Relaxed point defects in Ba2Y2O5 (C2/m)

Each is one defect in a periodic cell, named by the atoms that it adds and removes. Nearby atoms may have rearranged, and its site needn't be the most stable one. Unless it was free, the lattice is the bulk crystal's, which may come from another functional.

O in place of one Y atom (Ba16O41Y15, charge -5), loosely relaxed in r2SCAN:
72
Lattice="3.9297 -8.5982 -5.8923 -3.9297 -8.5982 5.8923 -12.3456 0 0.0025" pbc="T T T"
Ba -3.969 -8.67 -5.79
O -4.649 -10.771 -4.308
O 1.114 -8.365 -4.287
O -4.741 -6.46 -4.327
O -7.539 -11.129 -4.083
O -7.897 -6.375 -3.668
Ba -8.786 -8.918 -3.587
O -2.001 -8.637 -3.639
Y -2.563 -6.465 -3.545
Y -2.548 -10.773 -3.447
Y 0.174 -12.923 -2.454
Y -6.06 -10.82 -2.501
Y -5.936 -6.418 -2.456
Y 0.13 -4.372 -2.512
Y 0.079 -8.539 -2.424
O -0.608 -6.463 -2.322
O -6.589 -4.242 -2.304
O -0.485 -10.749 -2.247
O -6.264 -8.596 -2.225
O -6.43 -12.994 -2.143
O -3.731 -6.348 -1.656
O -9.835 -4.348 -1.677
O -10.028 -13.138 -1.594
O -8.372 -10.848 -1.635
O -3.675 -10.834 -1.587
O -10.209 -8.433 -1.497
Ba -10.887 -2.188 -0.437
Ba -10.657 -10.755 -0.318
O -0.082 -4.422 -0.307
Ba -4.488 -8.611 -0.209
Ba -4.29 -4.095 -0.18
Ba -10.671 -15.127 -0.143
Ba -4.508 -12.933 -0.148
O -0.094 -12.917 -0.068
Ba -7.882 -8.735 -0.063
Ba -10.686 -6.374 -0.113
O -6.177 -2.153 -0.074
O -6.161 -15.139 -0.02
O -0.173 -8.547 0.029
O -6.185 -6.405 -0.048
Ba -1.716 -15.116 0.061
Ba -7.889 -12.782 0.066
Ba -1.744 -6.35 0.112
Ba -7.851 -4.253 0.061
O -6.012 -10.759 0.163
Ba -1.714 -10.753 0.177
O -8.705 -10.7 1.538
O -2.469 -12.992 1.581
O -2.491 -8.516 1.577
O -8.677 -6.441 1.57
O -2.463 -4.274 1.678
O -5.83 -12.929 2.219
O -11.996 -10.736 2.203
O -5.816 -8.567 2.197
O -5.789 -4.284 2.168
O -11.971 -6.355 2.272
Y -6.465 -6.441 2.301
Y -12.586 -12.931 2.373
Y -6.348 -10.74 2.435
Y -12.614 -8.535 2.378
Y -12.67 -4.162 2.525
O -4.233 -10.763 3.276
Y -3.785 -8.556 3.349
Y -9.898 -10.727 3.352
Y -9.863 -6.48 3.451
O -4.447 -6.411 3.49
O -10.583 -8.602 3.564
O -7.73 -10.751 4.13
O -13.78 -8.575 4.217
O -7.64 -6.485 4.203
O -4.012 -8.51 5.538
Ba -8.331 -8.738 5.683

O in place of one Y atom (Ba16O41Y15, charge -2, atomic moments summing to 0.9 μB), loosely relaxed in r2SCAN:
72
Lattice="3.9297 -8.5982 -5.8923 -3.9297 -8.5982 5.8923 -12.3456 0 0.0025" pbc="T T T"
Ba -3.963 -8.569 -5.712
O 1.11 -8.595 -4.361
O -4.718 -10.756 -4.309
O -4.695 -6.344 -4.313
O -7.945 -10.761 -3.657
O -1.984 -8.559 -3.61
O -7.89 -6.249 -3.628
Y -2.501 -10.754 -3.475
Y -2.519 -6.372 -3.465
Y 0.087 -8.563 -2.508
Y -5.951 -6.394 -2.489
Y 0.155 -12.939 -2.415
Y -5.893 -10.731 -2.408
Y 0.201 -4.244 -2.443
O -6.496 -12.949 -2.316
O -0.49 -10.74 -2.26
O -8.308 -10.798 -2.213
O -6.085 -8.562 -2.197
O -0.485 -6.39 -2.244
O -6.554 -4.182 -2.213
O -9.957 -13.146 -1.575
O -3.683 -10.813 -1.625
O -3.672 -6.298 -1.611
O -9.881 -4.183 -1.597
O -10.372 -8.522 -1.289
Ba -7.869 -8.618 -0.279
Ba -4.406 -12.965 -0.162
Ba -10.635 -10.861 -0.229
Ba -4.443 -8.535 -0.187
Ba -10.712 -15.122 -0.086
Ba -10.678 -6.28 -0.095
Ba -4.474 -4.209 -0.144
Ba -10.705 -2.075 -0.111
O -6.182 -15.013 -0.03
O -0.071 -12.871 -0.049
Ba -7.811 -12.846 0.039
O -6.081 -10.746 0.022
O -0.021 -8.556 -0.013
O -6.185 -6.405 -0.039
O -0.042 -4.218 0.011
O -6.18 -2.119 0.021
Ba -1.711 -10.771 0.129
Ba -1.711 -6.339 0.148
Ba -7.849 -4.275 0.116
Ba -1.686 -1.969 0.247
Ba -1.595 -15.252 0.377
O -8.64 -10.676 1.521
O -2.47 -12.895 1.648
O -2.342 -8.554 1.556
O -8.654 -6.502 1.555
O -2.473 -4.226 1.672
O -5.748 -12.864 2.202
O -11.877 -10.711 2.173
O -5.731 -8.581 2.166
O -5.789 -4.306 2.231
O -11.956 -6.418 2.258
Y -12.574 -12.842 2.438
Y -6.398 -10.7 2.361
Y -6.433 -6.479 2.388
Y -12.562 -8.585 2.458
Y -12.634 -4.296 2.539
Y -9.834 -10.704 3.377
Y -3.714 -8.586 3.37
Y -9.835 -6.451 3.417
O -4.36 -10.735 3.541
O -10.558 -8.582 3.637
O -4.379 -6.451 3.56
O -7.632 -10.706 4.224
O -7.626 -6.482 4.243
O -13.768 -8.647 4.274
O -4.031 -8.626 5.541
Ba -8.511 -8.577 5.682

O in place of one Y atom (Ba16O41Y15, charge -4, atomic moments summing to 0.9 μB), loosely relaxed in r2SCAN:
72
Lattice="3.9297 -8.5982 -5.8923 -3.9297 -8.5982 5.8923 -12.3456 0 0.0025" pbc="T T T"
Ba -3.954 -8.658 -5.798
O -4.699 -10.773 -4.335
O 1.102 -8.301 -4.268
O -4.723 -6.421 -4.342
O -7.663 -11.04 -3.906
O -7.877 -6.325 -3.677
Ba -8.799 -8.774 -3.578
O -1.993 -8.62 -3.632
Y -2.533 -10.766 -3.48
Y -2.548 -6.452 -3.536
Y 0.149 -12.929 -2.462
Y -5.948 -10.809 -2.46
Y -5.921 -6.399 -2.468
Y 0.157 -4.352 -2.465
Y 0.065 -8.534 -2.415
O -0.495 -10.747 -2.272
O -0.595 -6.44 -2.269
O -6.591 -4.23 -2.277
O -6.383 -12.997 -2.187
O -6.264 -8.585 -2.227
O -8.305 -10.877 -1.851
O -3.727 -6.344 -1.661
O -9.869 -4.315 -1.65
O -10.017 -13.116 -1.619
O -3.689 -10.823 -1.622
O -10.197 -8.477 -1.461
Ba -10.69 -10.769 -0.298
Ba -10.917 -2.168 -0.324
Ba -10.669 -15.115 -0.155
Ba -4.482 -8.586 -0.204
O -0.054 -4.407 -0.154
Ba -4.299 -4.092 -0.191
Ba -4.482 -12.956 -0.141
O -0.108 -12.9 -0.081
Ba -7.867 -8.686 -0.056
Ba -10.696 -6.397 -0.093
O -6.186 -6.423 -0.05
O -6.159 -15.122 -0.033
Ba -1.715 -15.086 0.047
Ba -7.862 -12.84 0.015
O -0.182 -8.577 0.024
O -6.169 -2.145 -0.04
O -6.037 -10.767 0.101
Ba -1.76 -6.391 0.111
Ba -7.85 -4.26 0.065
Ba -1.742 -10.754 0.161
O -8.713 -10.727 1.46
O -2.476 -12.974 1.613
O -2.497 -8.535 1.587
O -8.665 -6.497 1.556
O -2.495 -4.332 1.665
O -5.8 -12.926 2.204
O -11.973 -10.746 2.166
O -5.811 -8.583 2.176
O -5.797 -4.288 2.17
O -11.983 -6.399 2.287
Y -6.452 -6.448 2.308
Y -12.604 -12.904 2.387
Y -6.346 -10.754 2.413
Y -12.625 -8.572 2.383
Y -12.72 -4.258 2.44
O -4.25 -10.772 3.34
Y -9.881 -10.734 3.321
Y -3.787 -8.578 3.364
Y -9.843 -6.498 3.447
O -4.445 -6.426 3.495
O -10.581 -8.622 3.566
O -7.741 -10.751 4.088
O -13.794 -8.631 4.231
O -7.635 -6.498 4.199
O -4.008 -8.497 5.563
Ba -8.314 -8.748 5.682

Ba in place of one O atom (Ba17O39Y16, charge +2), relaxed in r2SCAN:
72
Lattice="3.9297 -8.5982 -5.8923 -3.9297 -8.5982 5.8923 -12.3456 0 0.0025" pbc="T T T"
Ba -6.375 -8.598 -4.519
O -4.769 -10.673 -4.278
O -4.771 -6.517 -4.278
O 1.371 -8.598 -4.137
O -1.87 -8.599 -3.659
O -7.971 -10.596 -3.605
O -7.973 -6.6 -3.603
Y -2.539 -10.718 -3.441
Y -2.539 -6.478 -3.441
Y -9.014 -8.598 -3.217
Y 0.166 -12.765 -2.487
Y 0.167 -4.43 -2.488
Y -5.881 -10.874 -2.287
Y 0.057 -8.599 -2.321
Y -5.882 -6.32 -2.29
O -6.615 -12.903 -2.247
O -0.562 -10.716 -2.176
O -0.561 -6.479 -2.176
O -6.615 -4.292 -2.246
O -9.841 -12.642 -1.642
O -3.725 -10.82 -1.6
O -3.724 -6.384 -1.599
O -9.841 -4.558 -1.641
O -10.032 -8.602 -1.413
Ba -10.508 -14.75 -0.531
Ba -10.511 -2.451 -0.525
Ba -4.418 -12.992 -0.106
Ba -4.493 -8.595 -0.074
Ba -4.419 -4.207 -0.105
O -6.14 -15.049 -0.046
O -12.319 -12.913 0.008
O -6.147 -10.767 0.031
Ba -10.719 -10.729 -0.015
Ba -10.717 -6.471 -0.016
O -6.145 -6.431 0.031
O -12.319 -4.285 0.009
O -6.14 -2.148 -0.047
Ba -1.569 -15.063 0.099
O -0.108 -8.598 0.066
Ba -1.572 -2.131 0.101
Ba -7.809 -12.866 0.169
Ba -1.765 -10.78 0.229
Ba -1.762 -6.412 0.23
Ba -7.808 -4.328 0.168
Ba -7.882 -8.598 0.271
O -2.461 -13.001 1.644
O -8.612 -10.813 1.636
O -8.612 -6.376 1.636
O -2.462 -4.188 1.644
O -2.457 -8.597 1.684
O -5.756 -12.943 2.243
O -5.757 -4.255 2.243
O -5.752 -8.599 2.304
Y -12.555 -13.003 2.436
O -12.023 -10.792 2.373
Y -12.614 -8.599 2.437
O -12.025 -6.405 2.375
Y -12.553 -4.193 2.436
Y -6.365 -10.771 2.453
Y -6.366 -6.426 2.453
Y -9.834 -10.762 3.449
Y -9.835 -6.434 3.448
O -10.423 -8.598 3.476
Y -3.719 -8.599 3.472
O -4.274 -10.811 3.582
O -4.274 -6.384 3.581
O -7.581 -10.741 4.284
O -7.581 -6.461 4.284
O -13.769 -8.602 4.363
Ba -11.496 -8.598 5.794
Ba -8.248 -8.598 5.754
O -4.005 -8.598 5.777

Ba in place of one O atom (Ba17O39Y16, charge +4), relaxed in r2SCAN:
72
Lattice="3.9297 -8.5982 -5.8923 -3.9297 -8.5982 5.8923 -12.3456 0 0.0025" pbc="T T T"
Ba -3.948 -8.505 -5.615
O -4.735 -10.687 -4.248
O -4.739 -6.32 -4.22
O 1.625 -8.475 -3.985
Y -8.348 -8.43 -3.794
O -7.962 -10.698 -3.674
O -7.95 -6.335 -3.693
O -1.956 -8.494 -3.587
Y -2.565 -10.695 -3.415
Y -2.583 -6.329 -3.376
Ba -10.286 -10.657 -2.599
Y -0.023 -8.417 -2.469
Y -0.085 -12.956 -2.414
Y -5.927 -10.702 -2.413
Y -5.956 -6.332 -2.38
Y 0.188 -4.29 -2.44
O -6.5 -12.921 -2.349
O -6.637 -8.521 -2.313
O -0.57 -10.663 -2.246
O -6.675 -4.197 -2.197
O -0.565 -6.395 -2.041
O -9.654 -12.884 -1.613
O -3.754 -10.707 -1.568
O -3.752 -6.327 -1.535
O -9.933 -4.341 -1.549
O -10.94 -8.809 -0.784
Ba -10.588 -14.908 -0.213
Ba -4.476 -12.908 -0.162
Ba -4.503 -8.54 -0.164
Ba -10.562 -2.154 -0.184
O -0.11 -12.913 -0.128
Ba -10.648 -6.368 -0.093
Ba -1.597 -2.139 -0.063
O -6.155 -15.021 0.015
O -6.249 -10.697 -0.036
O -6.25 -6.444 0.008
Ba -4.546 -4.226 -0.042
Ba -1.715 -15.011 0.104
Ba -7.758 -12.881 0.134
Ba -7.964 -8.623 0.104
O -12.37 -4.27 0.078
O -6.148 -2.103 0.094
Ba -1.78 -10.798 0.196
Ba -7.889 -4.298 0.249
Ba -1.842 -6.225 0.305
Ba -10.703 -11.056 0.441
O -2.491 -12.931 1.648
O -2.269 -8.53 1.558
O -8.659 -6.546 1.633
O -2.585 -4.061 1.748
O -8.614 -10.711 1.755
O -5.718 -8.623 2.203
O -11.91 -6.534 2.189
O -5.723 -12.852 2.267
O -5.908 -4.313 2.346
O -12.19 -10.719 2.358
Y -6.428 -10.717 2.412
Y -6.474 -6.536 2.41
Y -12.333 -4.405 2.409
Y -12.683 -12.901 2.578
Y -12.605 -8.581 2.691
Y -3.664 -8.577 3.385
Y -9.811 -6.519 3.502
O -4.27 -10.719 3.599
O -4.381 -6.487 3.567
Y -9.807 -10.703 3.669
O -10.553 -8.618 3.765
O -7.61 -10.704 4.345
O -7.639 -6.536 4.291
O -13.852 -8.517 4.368
O -3.894 -8.54 5.835
Ba -8.39 -8.565 5.856

Ba in place of one O atom (Ba17O39Y16, charge -2), loosely relaxed in r2SCAN:
72
Lattice="3.9297 -8.5982 -5.8923 -3.9297 -8.5982 5.8923 -12.3456 0 0.0025" pbc="T T T"
Ba -4.015 -8.589 -5.707
O -4.788 -10.867 -4.228
O -4.782 -6.31 -4.231
Y -7.332 -8.6 -4.075
O 1.047 -8.606 -4.146
O -7.914 -10.684 -3.708
O -7.925 -6.523 -3.68
O -2.157 -8.602 -3.597
Y -2.622 -10.833 -3.462
Y -2.618 -6.363 -3.46
Y 0.165 -12.859 -2.411
Y -0.282 -8.596 -2.391
Y 0.166 -4.337 -2.404
Y -5.884 -10.855 -2.293
O -6.052 -8.593 -2.25
Y -5.876 -6.336 -2.302
O -6.65 -12.929 -2.231
O -0.64 -10.792 -2.191
Ba -9.481 -8.608 -2.157
O -0.646 -6.401 -2.196
O -6.648 -4.265 -2.222
O -9.907 -12.814 -1.664
O -9.903 -4.388 -1.658
O -3.726 -10.902 -1.573
O -3.723 -6.298 -1.574
Ba -10.539 -14.931 -0.334
Ba -10.53 -2.265 -0.326
Ba -4.412 -8.595 -0.153
Ba -4.47 -13.011 -0.062
Ba -10.71 -10.738 -0.12
O -0.088 -8.607 -0.087
Ba -10.715 -6.468 -0.122
Ba -4.479 -4.186 -0.066
O -6.251 -15.018 0.012
O -12.36 -12.954 0.045
O -0.031 -4.234 0.023
O -6.257 -2.176 0.009
O -6.06 -10.825 0.087
O -6.068 -6.38 0.08
Ba -7.901 -12.763 0.155
Ba -1.75 -10.835 0.211
Ba -1.747 -6.361 0.217
Ba -7.9 -4.437 0.158
Ba -1.648 -15.217 0.298
Ba -7.657 -8.601 0.285
Ba -1.653 -1.982 0.298
O -2.437 -8.597 1.608
O -2.495 -13 1.663
O -8.637 -10.747 1.708
O -8.635 -6.449 1.708
O -2.508 -4.203 1.658
O -5.79 -12.875 2.282
O -11.994 -10.774 2.263
O -5.731 -8.599 2.28
O -12.006 -6.426 2.261
O -5.794 -4.325 2.28
Y -12.556 -12.959 2.433
Y -12.593 -8.601 2.413
Y -12.557 -4.235 2.431
Y -6.398 -10.74 2.515
Y -6.401 -6.462 2.516
Y -3.696 -8.599 3.425
Y -9.915 -10.734 3.472
Y -9.912 -6.46 3.47
O -4.319 -10.763 3.639
O -10.581 -8.595 3.641
O -4.328 -6.43 3.65
O -13.809 -8.603 4.19
O -7.63 -10.698 4.347
O -7.633 -6.504 4.348
O -3.883 -8.596 5.725
Ba -8.541 -8.604 5.78

Ba in place of one O atom (Ba17O39Y16, charge +3, atomic moments summing to 0.4 μB), loosely relaxed in r2SCAN:
72
Lattice="3.9297 -8.5982 -5.8923 -3.9297 -8.5982 5.8923 -12.3456 0 0.0025" pbc="T T T"
O -8.378 -8.565 -5.855
Ba -3.938 -8.524 -5.671
O -4.71 -10.731 -4.269
O -4.72 -6.311 -4.261
O 1.483 -8.461 -3.984
O -7.937 -10.722 -3.678
O -7.904 -6.344 -3.686
Y -8.34 -8.434 -3.648
O -1.977 -8.513 -3.55
Y -2.546 -10.742 -3.447
Y -2.565 -6.301 -3.447
Ba -10.364 -10.634 -2.783
Y 0.245 -4.283 -2.47
Y 0 -12.999 -2.378
Y -5.903 -10.724 -2.423
O -6.516 -8.527 -2.353
Y -0.136 -8.417 -2.369
Y -5.893 -6.331 -2.397
O -6.518 -12.916 -2.311
O -0.543 -10.72 -2.274
O -0.563 -6.334 -2.179
O -6.627 -4.229 -2.174
O -9.741 -12.826 -1.613
O -3.726 -10.735 -1.593
O -3.713 -6.325 -1.571
O -9.896 -4.367 -1.57
Ba -10.576 -14.935 -0.192
Ba -4.465 -12.9 -0.155
Ba -4.461 -8.548 -0.176
Ba -10.533 -2.157 -0.188
O -0.044 -12.875 -0.079
O -12.219 -8.629 -0.131
Ba -10.639 -6.461 -0.116
Ba -1.557 -2.154 -0.113
O -6.151 -15.026 0.022
O -6.209 -10.693 -0.041
O -6.19 -6.449 0.014
Ba -4.494 -4.242 -0.049
Ba -7.802 -12.828 0.113
Ba -7.835 -8.591 0.107
O -12.305 -4.309 0.071
O -6.131 -2.108 0.08
Ba -1.701 -15.031 0.172
Ba -1.76 -10.735 0.174
Ba -1.744 -6.346 0.213
Ba -7.864 -4.335 0.213
Ba -10.745 -10.835 0.336
O -2.445 -12.908 1.632
O -2.4 -8.531 1.61
O -8.648 -6.528 1.634
O -8.634 -10.695 1.707
O -2.507 -4.145 1.712
O -5.716 -12.819 2.23
O -5.708 -8.614 2.218
O -11.866 -6.501 2.242
O -5.84 -4.337 2.339
O -12.051 -10.738 2.407
Y -6.421 -10.715 2.401
Y -6.451 -6.521 2.449
Y -12.363 -4.408 2.403
Y -12.622 -12.891 2.541
Y -12.593 -8.579 2.542
Y -3.656 -8.58 3.416
Y -9.814 -6.509 3.509
Y -9.825 -10.715 3.622
O -4.261 -10.728 3.6
O -10.545 -8.61 3.728
O -4.397 -6.494 3.651
O -7.593 -10.701 4.319
O -13.82 -8.53 4.31
O -7.622 -6.533 4.313
Ba -8.38 -8.583 5.87

Y in place of one O atom (Ba16O39Y17, charge +1, atomic moments summing to 1.1 μB), relaxed in r2SCAN:
72
Lattice="3.9297 -8.5982 -5.8923 -3.9297 -8.5982 5.8923 -12.3456 0 0.0025" pbc="T T T"
Ba -3.999 -8.608 -5.759
O 1.427 -8.593 -4.378
O -4.725 -10.729 -4.327
O -4.807 -6.548 -4.235
O -7.974 -10.707 -3.778
O -1.877 -8.607 -3.693
O -8.022 -6.503 -3.673
Y -8.72 -8.609 -3.635
Y -2.526 -10.721 -3.446
Y -2.557 -6.484 -3.422
Y 0.202 -8.618 -2.567
Y -5.927 -10.777 -2.544
Y 0.252 -12.787 -2.438
Y -6.028 -6.5 -2.424
Y 0.21 -4.402 -2.416
O -0.494 -6.526 -2.257
O -6.628 -4.372 -2.304
O -0.518 -10.678 -2.197
O -6.784 -12.757 -2.138
O -6.729 -8.679 -2.132
O -9.879 -8.788 -1.737
O -9.927 -4.39 -1.657
O -9.961 -12.893 -1.643
O -3.801 -10.759 -1.646
O -3.789 -6.469 -1.614
Y -8.097 -9.504 -0.548
Ba -10.711 -15.027 -0.175
Ba -10.577 -6.57 -0.182
Ba -4.473 -4.261 -0.184
Ba -10.671 -2.229 -0.225
Ba -4.554 -12.924 -0.131
Ba -10.884 -10.789 -0.066
Ba -4.647 -8.537 -0.076
O -0.081 -4.287 -0.055
O -6.211 -2.156 -0.097
O -6.26 -15.013 -0.008
O -0.101 -12.918 0.014
Ba -1.738 -2.13 0
Ba -1.748 -15.03 0.052
O -6.267 -10.714 0.066
Ba -7.916 -4.325 0.118
Ba -8.037 -12.939 0.219
Ba -1.856 -10.752 0.166
Ba -1.727 -6.42 0.151
O -6.122 -6.323 0.177
O -8.745 -10.762 1.489
O -2.544 -12.985 1.605
O -2.467 -8.58 1.608
O -2.507 -4.141 1.595
O -8.959 -5.984 1.757
O -5.684 -4.175 2.239
O -5.805 -12.955 2.273
Ba -8.276 -8.358 2.3
O -12.08 -6.398 2.329
Y -12.669 -12.961 2.404
O -12.055 -10.776 2.364
Y -6.288 -10.828 2.393
O -5.676 -8.573 2.356
Y -6.189 -6.247 2.431
Y -12.684 -4.203 2.408
Y -12.638 -8.587 2.531
Y -3.696 -8.594 3.443
Y -10.021 -10.853 3.484
O -4.314 -10.796 3.54
Y -10.175 -6.225 3.538
O -10.549 -8.574 3.626
O -4.277 -6.366 3.57
O -7.703 -10.62 4.094
O -7.631 -6.462 4.197
O -13.85 -8.601 4.319
Ba -8.513 -8.561 5.765
O -3.992 -8.596 5.803

Y in place of one O atom (Ba16O39Y17, charge +3), relaxed in r2SCAN:
72
Lattice="3.9297 -8.5982 -5.8923 -3.9297 -8.5982 5.8923 -12.3456 0 0.0025" pbc="T T T"
O -8.395 -8.528 -5.779
Ba -3.969 -8.518 -5.636
O -4.728 -10.721 -4.21
O 1.45 -8.884 -4.171
O -4.748 -6.322 -4.223
O -8.23 -10.724 -3.581
O -7.987 -6.352 -3.591
O -1.908 -8.544 -3.526
Y -8.49 -8.448 -3.506
Y -2.557 -10.72 -3.427
Y -2.561 -6.327 -3.421
Y -10.402 -10.725 -2.875
Y -5.919 -10.719 -2.359
Y 0.02 -8.421 -2.443
Y -5.932 -6.346 -2.358
Y 0.235 -4.266 -2.442
Y 0.004 -12.987 -2.307
O -6.585 -12.886 -2.309
O -6.579 -8.557 -2.308
O -0.243 -10.691 -2.21
O -0.487 -6.356 -2.189
O -6.645 -4.239 -2.153
O -9.897 -12.572 -1.671
O -9.919 -8.877 -1.657
O -3.745 -10.714 -1.569
O -3.731 -6.346 -1.556
O -9.931 -4.305 -1.546
Ba -10.657 -14.945 -0.08
Ba -4.51 -12.911 -0.11
Ba -4.497 -8.531 -0.107
Ba -10.644 -6.451 -0.1
Ba -10.611 -2.127 -0.091
Ba -1.599 -2.125 -0.133
O -6.211 -15.007 0.044
O -0.102 -12.907 -0.031
O -6.228 -10.719 -0.01
O -6.207 -6.429 0.05
Ba -4.51 -4.226 -0.023
Ba -7.904 -12.817 0.12
Ba -7.91 -8.615 0.113
O -12.326 -4.303 0.11
O -6.18 -2.12 0.117
Ba -1.751 -15.063 0.178
Ba -10.808 -10.758 0.248
Ba -1.802 -10.747 0.197
Ba -1.765 -6.355 0.191
Ba -7.901 -4.315 0.223
O -2.474 -12.937 1.661
O -8.68 -10.703 1.692
O -2.432 -8.509 1.657
O -8.678 -6.513 1.657
O -2.517 -3.946 1.755
O -5.766 -12.832 2.272
O -5.759 -8.602 2.266
O -11.917 -6.508 2.273
O -12.073 -10.718 2.423
Y -6.465 -10.714 2.404
Y -12.417 -4.402 2.389
O -5.833 -4.283 2.404
Y -6.48 -6.5 2.46
Y -12.649 -12.872 2.557
Y -12.637 -8.575 2.648
Y -3.686 -8.564 3.448
Y -9.858 -6.491 3.52
Y -9.877 -10.725 3.591
O -4.258 -10.712 3.578
O -4.415 -6.485 3.684
O -10.57 -8.6 3.765
O -7.662 -10.725 4.303
O -7.661 -6.501 4.325
O -13.873 -8.518 4.401
Ba -8.441 -8.611 5.829

Y in place of one O atom (Ba16O39Y17, charge +5), loosely relaxed in r2SCAN:
72
Lattice="3.9297 -8.5982 -5.8923 -3.9297 -8.5982 5.8923 -12.3456 0 0.0025" pbc="T T T"
O -8.378 -8.522 -5.738
Ba -3.955 -8.512 -5.603
O -4.73 -10.702 -4.188
O 1.433 -8.885 -4.198
O -4.739 -6.323 -4.195
O -1.895 -8.531 -3.573
O -8.009 -6.35 -3.561
O -8.274 -10.715 -3.53
Y -8.506 -8.433 -3.493
Y -2.585 -10.703 -3.406
Y -2.589 -6.337 -3.379
Y -10.404 -10.753 -2.867
Y 0.05 -8.432 -2.57
Y 0.211 -4.279 -2.417
Y -0.023 -12.979 -2.295
O -6.567 -12.912 -2.35
Y -5.913 -10.721 -2.333
O -6.605 -8.558 -2.292
Y -5.944 -6.333 -2.339
O -6.676 -4.214 -2.183
O -0.248 -10.613 -2.071
O -0.476 -6.432 -1.99
O -9.888 -12.585 -1.666
O -10.128 -8.833 -1.56
O -3.744 -10.714 -1.548
O -3.729 -6.335 -1.524
O -9.926 -4.296 -1.521
Ba -10.612 -6.389 -0.173
Ba -1.589 -2.084 -0.182
Ba -10.664 -14.966 -0.057
Ba -4.53 -12.97 -0.123
Ba -4.48 -8.524 -0.147
Ba -10.615 -2.101 -0.073
O -6.205 -15.006 0.024
O -0.114 -12.916 -0.02
O -6.221 -10.751 0.001
O -6.203 -6.412 0.043
Ba -4.546 -4.174 -0.033
Ba -1.742 -15.095 0.138
Ba -7.875 -12.87 0.114
Ba -7.915 -8.628 0.112
O -12.328 -4.266 0.136
O -6.185 -2.116 0.103
Ba -10.779 -10.849 0.244
Ba -7.889 -4.271 0.24
Ba -1.881 -10.858 0.309
Ba -1.846 -6.191 0.292
O -2.255 -8.511 1.561
O -8.669 -6.515 1.613
O -2.504 -13.008 1.674
O -8.671 -10.736 1.664
O -2.576 -3.884 1.754
O -11.932 -6.557 2.141
O -5.709 -8.608 2.233
O -5.729 -12.871 2.313
O -12.121 -10.682 2.317
Y -6.44 -10.729 2.376
Y -6.463 -6.499 2.419
Y -12.377 -4.413 2.408
O -5.833 -4.256 2.427
Y -12.649 -12.876 2.574
Y -12.619 -8.576 2.744
Y -3.646 -8.569 3.371
O -4.196 -10.707 3.542
Y -9.816 -6.506 3.476
Y -9.853 -10.726 3.565
O -4.362 -6.49 3.634
O -10.559 -8.604 3.756
O -7.66 -10.718 4.267
O -7.652 -6.516 4.281
O -13.884 -8.506 4.411
Ba -8.448 -8.611 5.764

Y in place of one O atom (Ba16O39Y17, charge -1), loosely relaxed in r2SCAN:
72
Lattice="3.9297 -8.5982 -5.8923 -3.9297 -8.5982 5.8923 -12.3456 0 0.0025" pbc="T T T"
Ba -4.013 -8.608 -5.705
O 1.595 -8.635 -4.572
O -4.719 -10.761 -4.241
O -4.719 -6.439 -4.241
O -8.027 -10.819 -3.576
O -1.816 -8.598 -3.584
O -8.01 -6.374 -3.555
Y -2.451 -10.766 -3.477
Y -8.56 -8.595 -3.461
Y -2.456 -6.428 -3.478
Y 0.306 -8.603 -2.526
Y 0.22 -13.013 -2.39
Y -5.963 -10.76 -2.433
O -0.244 -10.798 -2.42
Y -5.952 -6.433 -2.436
O -0.247 -6.405 -2.433
Y 0.217 -4.19 -2.399
O -6.558 -8.593 -2.277
O -6.595 -12.916 -2.186
O -6.579 -4.274 -2.177
O -9.877 -8.566 -1.748
O -9.864 -12.932 -1.599
O -3.698 -10.727 -1.643
O -3.693 -6.449 -1.636
O -9.859 -4.261 -1.597
Ba -10.582 -10.751 -0.219
Ba -4.495 -8.594 -0.212
O 0.086 -8.605 -0.192
Ba -10.59 -6.428 -0.212
Ba -10.697 -15.036 -0.095
Ba -4.546 -12.785 -0.115
Ba -4.555 -4.394 -0.112
Ba -10.708 -2.161 -0.094
O 0.016 -12.863 -0.03
O -6.202 -10.684 0.002
Ba -1.611 -10.731 0.006
O -6.199 -6.514 0.029
Ba -1.609 -6.492 0.004
O 0.006 -4.351 -0.027
O -6.201 -15.014 0.081
Ba -7.88 -8.606 0.124
O -6.204 -2.175 0.085
Ba -7.89 -12.896 0.208
Ba -7.9 -4.3 0.211
Ba -1.868 -14.646 0.43
Ba -1.871 -2.585 0.418
O -2.274 -8.609 1.42
O -2.456 -12.547 1.724
O -8.617 -10.706 1.668
O -8.624 -6.494 1.662
O -2.467 -4.668 1.718
O -11.817 -10.726 2.182
O -11.827 -6.482 2.183
O -5.752 -12.837 2.331
O -5.746 -4.369 2.337
Y -12.423 -8.603 2.381
O -5.725 -8.603 2.404
Y -12.529 -12.802 2.52
Y -6.449 -10.724 2.515
Y -6.458 -6.477 2.515
Y -12.53 -4.4 2.521
Y -3.41 -8.618 3.142
Y -9.841 -10.751 3.494
Y -9.844 -6.435 3.495
O -10.502 -8.595 3.707
O -4.399 -10.559 3.871
O -4.385 -6.671 3.873
O -13.75 -8.597 4.141
O -7.681 -10.821 4.332
O -7.695 -6.335 4.32
Y -5.358 -8.594 5.14
Ba -8.531 -8.579 5.752
